Relaxed surfaces of Zr4AlSnC2 (P-6m2)

Miller indices refer to the conventional cell with roughly a = 3.3 Å, c = 14.7 Å. A slab's termination, or an adsorbate's site, needn't be the most stable one. Unless it was free, the lattice is the bulk crystal's, which may come from another functional.

A (0001) slab (1 Al, 2 C, 1 Sn and 4 Zr atoms), relaxed in RPBE with the first 4 atoms held:
8
Lattice="3.3701 0 0 -1.685 2.9186 0 0 0 27.2591" pbc="T T F"
Sn 0 1.946 6.067
Zr 0 0 8.721
C 1.685 0.973 9.973
Zr 0 1.946 11.234
Al 0 0 13.623
Zr 0 1.946 16.011
C 1.685 0.973 17.284
Zr 0 0 18.515

A (0001) slab with H added as an adsorbate (4 Al, 8 C, 1 H, 4 Sn and 16 Zr atoms), relaxed in RPBE with the first 16 atoms held:
33
Lattice="6.7401 0 0 -3.3701 5.8371 0 0 0 27.2591" pbc="T T F"
Sn 0 1.946 6.067
Sn 3.37 1.946 6.067
Sn -1.685 4.864 6.067
Sn 1.685 4.864 6.067
Zr 0 0 8.721
Zr 3.37 0 8.721
Zr -1.685 2.919 8.721
Zr 1.685 2.919 8.721
C 1.685 0.973 9.973
C 5.055 0.973 9.973
C 0 3.891 9.973
C 3.37 3.891 9.973
Zr 0 1.946 11.234
Zr 3.37 1.946 11.234
Zr -1.685 4.864 11.234
Zr 1.685 4.864 11.234
Al 3.389 0.011 13.619
Al 6.721 0.011 13.619
Al 1.685 2.919 13.618
Al 5.055 2.897 13.619
Zr -0.007 1.942 16.007
Zr 3.377 1.942 16.007
Zr -1.685 4.864 15.989
Zr 1.685 4.872 16.007
C 1.685 0.972 17.274
C 5.055 0.973 17.275
C -0.001 3.892 17.274
C 3.371 3.892 17.274
Zr -1.685 2.937 18.507
Zr 1.685 2.919 18.488
Zr -3.354 5.828 18.507
Zr -0.016 5.828 18.507
H -1.685 4.864 19.508

A (0001) slab with H added as an adsorbate (4 Al, 8 C, 1 H, 4 Sn and 16 Zr atoms), relaxed in RPBE with the first 16 atoms held:
33
Lattice="6.7401 0 0 -3.3701 5.8371 0 0 0 27.2591" pbc="T T F"
Sn 0 1.946 6.067
Sn 3.37 1.946 6.067
Sn -1.685 4.864 6.067
Sn 1.685 4.864 6.067
Zr 0 0 8.721
Zr 3.37 0 8.721
Zr -1.685 2.919 8.721
Zr 1.685 2.919 8.721
C 1.685 0.973 9.973
C 5.055 0.973 9.973
C 0 3.891 9.973
C 3.37 3.891 9.973
Zr 0 1.946 11.234
Zr 3.37 1.946 11.234
Zr -1.685 4.864 11.234
Zr 1.685 4.864 11.234
Al 3.367 0.04 13.619
Al 1.718 2.896 13.619
Al 5.018 2.897 13.619
Al 3.366 5.835 13.605
Zr -0.005 1.932 15.993
Zr 3.365 1.943 16.02
Zr -1.699 4.866 15.993
Zr 1.688 4.866 15.993
C -0.006 3.888 17.177
C 1.683 0.972 17.295
C 5.045 0.972 17.295
C 3.364 3.884 17.295
Zr -1.641 2.944 18.507
Zr 1.629 2.944 18.507
Zr -0.006 5.776 18.507
Zr 3.364 5.834 18.501
H -0.004 3.889 19.701
